Relaxed structures: P21/c Pb2O3(100) on Pnma YScO3(001)

1 cell of Pb2O3(100) on 1 of YScO3(001), with [010] along [100]; the film is strained by +1.0% and +0.8% in the plane and −0.6% along its normal. The learned potential PET-MAD placed the film on the substrate, for up to three pairs of terminations. DFT then relaxed up to 6 Å on each side of the interface, with the rest of the substrate held and the rest of the film rigid, and the same atoms of each slab alone.

The strained slab of P21/c Pb2O3(100) alone (48 O and 32 Pb atoms), relaxed in r2SCAN+rVV10:
80
Lattice="5.7148 0 0 0 7.8883 0 0 0 40.32" pbc="T T F"
Pb 5.064 1.069 7.25
O 3.063 1.916 7.336
Pb 5 5.015 7.25
O 1.286 5.86 7.337
O 0.16 3.114 8.412
O 4.189 7.058 8.412
Pb 2.184 2.379 9.103
Pb 2.164 6.325 9.105
O 1.025 0.407 9.254
O 3.321 4.351 9.257
O 4.003 1.662 10.287
O 0.345 5.605 10.289
Pb 5.062 3.607 10.408
Pb 5 7.552 10.409
O 1.319 2.862 11.035
O 3.028 6.809 11.037
O 0.026 0.034 12.34
O 4.321 3.975 12.341
Pb 2.22 0.685 12.483
Pb 2.127 4.622 12.478
Pb 4.984 2.353 14.009
Pb 5.073 6.295 14.007
O 1.467 2.996 14.147
O 2.878 6.939 14.144
O 0.234 0.181 15.371
O 4.114 4.126 15.373
Pb 2.199 3.309 16.105
Pb 2.147 7.251 16.102
O 3.207 1.331 16.252
O 1.137 5.274 16.253
O 3.996 6.605 17.148
O 0.352 2.658 17.15
Pb 5.055 0.684 17.3
Pb 5.008 4.628 17.303
O 3.093 3.811 18.036
O 1.254 7.751 18.034
O 4.321 0.991 19.258
O 0.026 4.939 19.258
Pb 2.127 1.638 19.395
Pb 2.22 5.589 19.401
Pb 5.073 3.311 20.925
Pb 4.984 7.257 20.927
O 1.467 0.012 21.065
O 2.878 3.955 21.062
O 4.114 1.142 22.291
O 0.234 5.085 22.288
Pb 2.199 0.325 23.023
Pb 2.147 4.267 23.019
O 1.137 2.29 23.171
O 3.207 6.235 23.17
O 3.996 3.62 24.066
O 0.352 7.562 24.068
Pb 5.008 1.643 24.221
Pb 5.055 5.588 24.218
O 3.093 0.827 24.954
O 1.254 4.767 24.952
O 0.026 1.955 26.176
O 4.321 5.895 26.176
Pb 2.22 2.605 26.319
Pb 2.127 6.543 26.314
Pb 5.073 0.327 27.843
Pb 4.984 4.273 27.845
O 2.878 0.971 27.98
O 1.467 4.917 27.983
O 0.184 2.095 29.29
O 4.161 6.039 29.29
Pb 2.149 1.34 29.921
Pb 2.199 5.283 29.923
O 3.22 3.29 30.02
O 1.133 7.233 30.026
O 3.894 0.597 31.056
O 0.456 4.543 31.062
Pb 5.026 2.57 31.225
Pb 5.039 6.516 31.224
O 1.337 1.839 31.926
O 3.016 5.782 31.925
O 4.154 3.014 33.008
O 0.192 6.958 33.011
Pb 2.169 3.886 33.113
Pb 2.179 7.83 33.112
